Relaxed structures from a DFT study of HfCp(NMe2)3 adsorbed on Si0.5Ge0.5(100)-(2×1), with one H on each dimer atom

They can include metastable forms and reference structures, such as a clean host or a free molecule. Learned potentials proposed many of the starting structures, and made any amorphous part.

A slab (C11Ge28H47HfN3Si28), relaxed in r2SCAN+rVV10 with the first 32 atoms held:
118
Lattice="11.0667 0 0 0 11.0667 0 0 0 35" pbc="T T F"
H 3.598 0.842 5.015
H 9.121 0.841 5.006
H 4.704 1.916 5.021
H 10.257 1.954 5.036
H 0.807 3.582 5.037
H 6.372 3.599 5.017
H 1.93 4.685 5.029
H 7.483 4.721 5.046
H 9.133 6.326 5.044
H 3.584 6.371 5
H 4.724 7.489 5.036
H 10.237 7.505 5.044
H 0.831 9.102 5.049
H 6.342 9.119 5.042
H 1.928 10.234 5.017
H 7.467 10.225 5.018
Ge 2.767 0 5.959
Ge 8.3 0 5.959
Si 0 2.767 5.959
Ge 5.533 2.767 5.959
Ge 2.767 5.533 5.959
Si 8.3 5.533 5.959
Si 0 8.3 5.959
Si 5.533 8.3 5.959
Si 1.383 1.383 7.343
Ge 6.917 1.383 7.343
Si 4.15 4.15 7.343
Ge 9.683 4.15 7.343
Si 1.383 6.917 7.343
Si 6.917 6.917 7.343
Ge 4.15 9.683 7.343
Ge 9.683 9.683 7.343
Si 2.725 2.809 8.673
Si 0.049 5.513 8.703
Ge 5.535 5.533 8.722
Ge 2.756 8.277 8.742
Si 8.261 8.302 8.69
Si 5.552 11.044 8.714
Ge 11.063 0.045 8.76
Ge 8.332 2.741 8.788
Ge 4.12 1.385 9.978
Ge 9.666 6.9 9.992
Si 1.369 4.131 10.134
Si 6.936 4.165 10.064
Si 1.395 9.7 10.053
Si 9.714 1.397 10.229
Ge 4.169 6.921 10.222
Ge 6.909 9.663 10.171
Si 2.769 11.061 11.344
Ge 5.54 2.768 11.361
Si 8.279 5.547 11.367
Ge 11.062 8.32 11.367
Si 0.036 2.766 11.573
Ge 2.733 5.496 11.613
Si 5.544 8.304 11.648
Ge 8.342 11.053 11.638
Si 1.457 1.291 12.809
Ge 9.638 4.237 12.85
Si 4.079 9.78 12.82
Ge 6.829 1.43 12.936
Ge 4.23 4.075 12.935
Si 6.995 6.841 12.869
Ge 1.302 6.991 12.938
Si 9.789 9.604 12.912
Si 4.978 0.459 14.099
Ge 3.252 2.185 14.132
Si 6.067 5.059 14.112
Si 10.541 6.041 14.136
Ge 8.823 7.777 14.131
Ge 2.283 8.89 14.128
Si 0.518 10.595 14.061
Ge 7.784 3.315 14.156
H 0.164 11.025 15.448
H 5.279 0.036 15.494
H 5.711 5.425 15.513
H 10.871 5.632 15.534
H 5.777 8.479 15.511
H 2.827 2.53 15.571
H 8.188 2.977 15.602
H 8.439 8.15 15.57
H 2.716 8.612 15.576
H 4.633 7.511 16.454
C 5.556 8.091 16.523
H 0.649 8.097 16.552
H 6.983 10.306 16.594
H 2.396 6.407 16.834
H 6.373 7.398 16.779
H 1.963 0.466 17.215
H 4.538 1.143 17.503
N 5.442 9.159 17.489
H 0.672 9.558 17.545
C 0.87 8.488 17.561
C 6.683 9.898 17.572
C 2.462 6.766 17.875
H 7.51 9.253 17.91
N 2.231 8.202 17.953
C 2.532 0.415 18.133
H 0.149 8.009 18.241
C 3.889 0.779 18.285
H 3.447 6.502 18.265
H 6.604 10.73 18.274
H 1.711 6.211 18.456
Hf 3.789 9.331 18.686
C 2.054 11.037 19.392
C 4.256 0.542 19.63
H 1.057 10.683 19.606
H 6.429 7.964 19.754
H 5.232 0.705 20.065
N 4.394 8.129 20.222
C 3.119 0.046 20.316
C 5.732 7.692 20.548
H 5.775 6.6 20.678
H 2.435 8.055 20.983
C 3.451 7.748 21.251
H 3.434 6.657 21.394
H 3.081 10.833 21.358
H 6.096 8.137 21.489
H 3.693 8.199 22.227

A slab (C11Ge28H47HfN3Si28), relaxed in r2SCAN+rVV10 with the first 32 atoms held:
118
Lattice="11.0667 0 0 0 11.0667 0 0 0 35" pbc="T T F"
H 3.598 0.842 5.015
H 9.121 0.841 5.006
H 4.704 1.916 5.021
H 10.257 1.954 5.036
H 0.807 3.582 5.037
H 6.372 3.599 5.017
H 1.93 4.685 5.029
H 7.483 4.721 5.046
H 9.133 6.326 5.044
H 3.584 6.371 5
H 4.724 7.489 5.036
H 10.237 7.505 5.044
H 0.831 9.102 5.049
H 6.342 9.119 5.042
H 1.928 10.234 5.017
H 7.467 10.225 5.018
Ge 2.767 0 5.959
Ge 8.3 0 5.959
Si 0 2.767 5.959
Ge 5.533 2.767 5.959
Ge 2.767 5.533 5.959
Si 8.3 5.533 5.959
Si 0 8.3 5.959
Si 5.533 8.3 5.959
Si 1.383 1.383 7.343
Ge 6.917 1.383 7.343
Si 4.15 4.15 7.343
Ge 9.683 4.15 7.343
Si 1.383 6.917 7.343
Si 6.917 6.917 7.343
Ge 4.15 9.683 7.343
Ge 9.683 9.683 7.343
Si 2.724 2.811 8.675
Si 0.051 5.513 8.705
Ge 5.53 5.533 8.719
Ge 2.752 8.278 8.743
Si 8.26 8.302 8.689
Si 5.548 11.048 8.714
Ge 11.063 0.045 8.759
Ge 8.332 2.742 8.787
Ge 4.119 1.39 9.983
Ge 9.667 6.899 9.99
Si 1.37 4.133 10.141
Si 6.929 4.164 10.056
Si 1.392 9.701 10.056
Si 9.72 1.403 10.227
Ge 4.154 6.911 10.222
Ge 6.904 9.665 10.166
Si 2.762 -0.001 11.347
Ge 5.534 2.78 11.367
Si 8.272 5.544 11.353
Ge 11.059 8.319 11.371
Si 0.041 2.771 11.581
Ge 2.728 5.49 11.639
Si 5.53 8.298 11.63
Ge 8.341 11.062 11.623
Si 1.465 1.298 12.828
Ge 9.626 4.239 12.844
Si 6.976 6.834 12.841
Si 4.077 9.775 12.808
Ge 6.838 1.439 12.923
Si 9.776 9.615 12.899
Ge 4.229 4.067 12.968
Ge 1.286 6.991 12.96
Si 5.013 0.432 14.084
Si 6.077 5.064 14.123
Si 10.485 6.067 14.126
Ge 8.774 7.802 14.105
Ge 2.266 8.909 14.121
Si 0.498 10.604 14.059
Ge 3.279 2.154 14.164
Ge 7.787 3.315 14.165
H 5.754 5.475 15.521
H 10.745 5.667 15.536
H 3.345 5.994 15.52
H 8.355 8.168 15.538
H 0.14 11.009 15.451
H 5.391 11.039 15.45
H 2.882 2.469 15.618
H 8.206 2.974 15.605
H 2.691 8.637 15.572
H 2.002 4.866 15.74
H 0.425 3.323 16.115
C 2.538 5.693 16.208
H 1.848 6.549 16.274
H 5.356 2.275 16.56
H 3.825 0.315 17.221
C 0.422 3.16 17.183
H 1.084 1.046 17.348
H 4.722 6.622 17.329
N 3.063 5.323 17.501
C 5.216 2.632 17.595
H 5.307 3.72 17.58
C 0.758 1.953 17.834
H 10.836 5.131 17.99
C 3.891 6.4 18.016
N 3.932 2.225 18.139
H 3.316 7.334 18.128
C 3.843 0.783 18.218
H 6.047 2.224 18.188
C 0.069 4.109 18.172
Hf 2.54 3.653 18.576
H 4.709 0.364 18.751
H 2.945 0.472 18.752
H 4.311 6.136 18.986
C 0.612 2.15 19.226
C 0.185 3.484 19.435
H 0.805 1.42 19.999
H 11.052 3.94 20.393
N 3.194 4.21 20.419
H 1.86 5.84 20.396
H 4.624 2.728 20.776
C 2.558 5.335 21.073
C 4.147 3.561 21.292
H 3.298 6.085 21.39
H 4.932 4.261 21.616
H 1.996 5.032 21.97
H 3.667 3.174 22.205

A slab (C11Ge28H47HfN3Si28), relaxed in r2SCAN+rVV10 with the first 32 atoms held:
118
Lattice="11.0667 0 0 0 11.0667 0 0 0 35" pbc="T T F"
H 3.598 0.842 5.015
H 9.121 0.841 5.006
H 4.704 1.916 5.021
H 10.257 1.954 5.036
H 0.807 3.582 5.037
H 6.372 3.599 5.017
H 1.93 4.685 5.029
H 7.483 4.721 5.046
H 9.133 6.326 5.044
H 3.584 6.371 5
H 4.724 7.489 5.036
H 10.237 7.505 5.044
H 0.831 9.102 5.049
H 6.342 9.119 5.042
H 1.928 10.234 5.017
H 7.467 10.225 5.018
Ge 2.767 0 5.959
Ge 8.3 0 5.959
Si 0 2.767 5.959
Ge 5.533 2.767 5.959
Ge 2.767 5.533 5.959
Si 8.3 5.533 5.959
Si 0 8.3 5.959
Si 5.533 8.3 5.959
Si 1.383 1.383 7.343
Ge 6.917 1.383 7.343
Si 4.15 4.15 7.343
Ge 9.683 4.15 7.343
Si 1.383 6.917 7.343
Si 6.917 6.917 7.343
Ge 4.15 9.683 7.343
Ge 9.683 9.683 7.343
Si 2.724 2.805 8.677
Si 0.052 5.51 8.701
Ge 5.533 5.535 8.72
Ge 2.753 8.279 8.742
Si 8.257 8.303 8.689
Si 5.546 11.049 8.715
Ge 11.065 0.046 8.761
Ge 8.334 2.74 8.786
Ge 4.116 1.382 9.992
Ge 9.667 6.897 9.98
Si 1.365 4.124 10.138
Si 6.935 4.163 10.056
Si 1.398 9.703 10.058
Si 9.718 1.401 10.23
Ge 4.159 6.918 10.221
Ge 6.902 9.669 10.168
Ge 5.537 2.78 11.362
Si 8.284 5.541 11.352
Ge 11.053 8.321 11.354
Si 2.766 11.056 11.368
Si 0.038 2.762 11.591
Ge 2.727 5.488 11.615
Si 5.53 8.309 11.638
Ge 8.339 11.064 11.63
Si 1.46 1.287 12.841
Si 6.99 6.842 12.825
Ge 6.829 1.442 12.928
Ge 4.22 4.069 12.947
Ge 9.63 4.239 12.86
Ge 1.281 6.982 12.923
Si 9.778 9.607 12.895
Si 4.079 9.773 12.851
Si 4.998 0.463 14.11
Si 6.062 5.087 14.091
Si 10.513 6.064 14.132
Ge 8.789 7.791 14.106
Ge 2.257 8.864 14.129
Si 0.497 10.582 14.072
Ge 3.263 2.178 14.163
Ge 7.77 3.328 14.165
H 5.371 0.064 15.499
H 5.729 5.543 15.474
H 10.837 5.695 15.538
H 8.361 8.164 15.535
H 0.105 10.977 15.456
H 2.896 2.52 15.616
H 8.166 2.994 15.615
H 2.648 8.498 15.571
H 2.401 4.847 15.687
H 0.59 3.315 16.379
H 2.569 10.965 16.352
C 2.643 5 16.754
H 3.709 5.213 16.819
H 5.676 4.065 17.109
H 2.091 5.899 17.069
H 1.533 1.061 17.183
C 2.24 0.244 17.347
C 0.85 3.611 17.412
H 4.627 10.189 17.44
N 2.277 3.852 17.553
H 0.271 4.519 17.635
H 1.686 10.476 17.805
H 6.337 1.659 18.057
H 0.511 2.826 18.09
C 5.541 3.731 18.126
N 3.363 0.659 18.158
C 4.25 10.608 18.386
C 5.899 2.462 18.629
Hf 3.35 2.599 18.801
H 3.726 9.791 18.907
H 5.106 10.896 18.995
H 4.591 5.489 19.118
C 4.973 4.481 19.186
C 5.544 2.418 19.998
N 1.973 2.404 20.293
C 4.976 3.67 20.345
H 1.732 4.492 20.38
H 1.957 0.32 20.49
H 5.67 1.578 20.665
H 0.322 3.569 20.914
C 1.422 3.59 20.916
H 0.457 1.119 21.003
C 1.555 1.206 20.985
H 4.601 3.948 21.319
H 1.892 1.195 22.034
H 1.742 3.694 21.965

A slab (C11Ge28H47HfN3Si28), relaxed in r2SCAN+rVV10 with the first 32 atoms held:
118
Lattice="11.0667 0 0 0 11.0667 0 0 0 35" pbc="T T F"
H 3.598 0.842 5.015
H 9.121 0.841 5.006
H 4.704 1.916 5.021
H 10.257 1.954 5.036
H 0.807 3.582 5.037
H 6.372 3.599 5.017
H 1.93 4.685 5.029
H 7.483 4.721 5.046
H 9.133 6.326 5.044
H 3.584 6.371 5
H 4.724 7.489 5.036
H 10.237 7.505 5.044
H 0.831 9.102 5.049
H 6.342 9.119 5.042
H 1.928 10.234 5.017
H 7.467 10.225 5.018
Ge 2.767 0 5.959
Ge 8.3 0 5.959
Si 0 2.767 5.959
Ge 5.533 2.767 5.959
Ge 2.767 5.533 5.959
Si 8.3 5.533 5.959
Si 0 8.3 5.959
Si 5.533 8.3 5.959
Si 1.383 1.383 7.343
Ge 6.917 1.383 7.343
Si 4.15 4.15 7.343
Ge 9.683 4.15 7.343
Si 1.383 6.917 7.343
Si 6.917 6.917 7.343
Ge 4.15 9.683 7.343
Ge 9.683 9.683 7.343
Si 2.725 2.806 8.676
Si 0.051 5.511 8.703
Ge 5.532 5.533 8.72
Ge 2.752 8.279 8.742
Si 8.258 8.303 8.689
Si 5.548 11.047 8.715
Ge 11.063 0.046 8.761
Ge 8.334 2.74 8.786
Ge 4.116 1.382 9.989
Ge 9.666 6.898 9.985
Si 1.367 4.126 10.138
Si 6.933 4.161 10.056
Si 1.394 9.703 10.056
Si 9.717 1.401 10.23
Ge 4.158 6.917 10.22
Ge 6.904 9.667 10.169
Ge 5.541 2.771 11.364
Si 8.276 5.543 11.352
Ge 11.056 8.32 11.362
Si 2.761 11.06 11.36
Si 0.04 2.763 11.587
Ge 2.728 5.489 11.62
Si 5.53 8.305 11.636
Ge 8.34 11.062 11.632
Si 1.46 1.29 12.841
Ge 9.629 4.239 12.846
Si 6.98 6.837 12.836
Si 4.076 9.774 12.832
Ge 6.83 1.435 12.939
Ge 4.226 4.065 12.943
Ge 1.288 6.987 12.938
Si 9.78 9.61 12.9
Si 4.993 0.448 14.109
Si 6.064 5.071 14.105
Si 10.498 6.067 14.118
Ge 8.781 7.797 14.105
Ge 2.268 8.879 14.133
Si 0.504 10.583 14.073
Ge 3.267 2.177 14.161
Ge 7.783 3.323 14.162
H 5.348 0.003 15.488
H 5.717 5.485 15.496
H 10.787 5.689 15.53
H 8.364 8.16 15.539
H 0.14 10.966 15.469
H 2.888 2.564 15.601
H 8.21 2.993 15.604
H 2.669 8.549 15.578
H 0.631 2.207 16.002
H 2.055 5.662 16.067
H 5.711 2.534 16.459
H 0.44 3.885 16.513
C 0.544 2.866 16.88
C 2.236 5.9 17.106
H 4.395 6.432 17.11
H 2.089 0.708 17.271
H 4.397 1.67 17.267
C 5.267 2.303 17.444
H 10.676 2.585 17.39
H 6.607 4.598 17.512
C 3.471 6.309 17.654
N 1.686 2.732 17.755
H 6.012 1.71 17.996
C 1.847 1.338 18.142
H 0.248 5.564 18.064
N 4.907 3.507 18.16
C 1.285 5.848 18.157
C 6.086 4.3 18.436
H 0.924 0.937 18.587
Hf 2.995 4.028 18.662
H 2.647 1.221 18.878
H 6.81 3.735 19.044
H 5.835 5.208 18.988
C 3.293 6.488 19.045
C 1.938 6.208 19.355
H 4.051 6.788 19.754
H 1.492 6.25 20.337
N 2.934 3.363 20.593
H 0.837 3.518 20.619
H 4.98 3.072 20.923
C 1.671 3.323 21.299
C 4.039 3.063 21.474
H 1.498 2.335 21.753
H 3.925 2.068 21.933
H 1.623 4.065 22.113
H 4.118 3.786 22.301
